Relaxed crystal structures

LuPO4 (I41/amd), relaxed in r2SCAN:
{"group": "I4_1/amd", "origin": 2, "cell": {"a": 6.796, "c": 5.955}, "sites": [["Lu", "4a", 0, 0.75, 0.125], ["P", "4b", 0, 0.25, 0.375], ["O", "16h", 0, 0.0733, 0.213]]}

LaLuAl2O6 (Pmc21), relaxed in r2SCAN:
{"group": "Pmc2_1", "cell": {"a": 7.51, "b": 5.251, "c": 5.328}, "sites": [["Lu", "2a", 0, 0.2414, 0.055], ["La", "2b", 0.5, 0.2573, 0.9768], ["Al", "4c", 0.2399, 0.7457, 0.0033], ["O", "2a", 0, 0.3381, 0.4751], ["O", "2b", 0.5, 0.1967, 0.5057], ["O", "4c", 0.2748, 0.4631, 0.2138], ["O", "4c", 0.1993, 0.0347, 0.7863]]}

LuB3O6 (R3), relaxed in r2SCAN:
{"group": "R3", "cell": {"a": 6.723, "c": 6.075}, "sites": [["Lu", "3a", 0, 0, 0.98], ["B", "9b", 0.4402, 0.1477, 0.7592], ["O", "9b", 0.4059, 0.1118, 0.0007], ["O", "9b", 0.2933, 0.4491, 0.0173]]}

LaB3O6 (R3), relaxed in r2SCAN:
{"group": "R3", "cell": {"a": 6.947, "c": 6.275}, "sites": [["La", "3a", 0, 0, 0.98], ["B", "9b", 0.4454, 0.1471, 0.763], ["O", "9b", 0.4043, 0.0997, -0.004], ["O", "9b", 0.2987, 0.4554, 0.0303]]}

LaLuAl2O6 (Pmn21), relaxed in r2SCAN:
{"group": "Pmn2_1", "cell": {"a": 7.463, "b": 5.344, "c": 5.265}, "sites": [["Lu", "2a", 0, 0.8014, 0.487], ["La", "2a", 0, 0.2699, 0.0052], ["Al", "4b", 0.2496, 0.7457, 0.0021], ["O", "2a", 0, 0.2256, 0.5572], ["O", "2a", 0, 0.7395, 0.9095], ["O", "4b", 0.2838, 0.9808, 0.7335], ["O", "4b", 0.2043, 0.542, 0.2963]]}

LuSc3O6 (R3), relaxed in r2SCAN:
{"group": "R3", "cell": {"a": 5.408, "c": 14.351}, "sites": [["Lu", "3a", 0, 0, 0.357], ["Sc", "3a", 0, 0, 0.1424], ["Sc", "3a", 0, 0, 0.64], ["Sc", "3a", 0, 0, 0.8515], ["O", "9b", 0.301, -0.005, 0.2444], ["O", "9b", 0.6982, -0.0203, 0.7465]]}
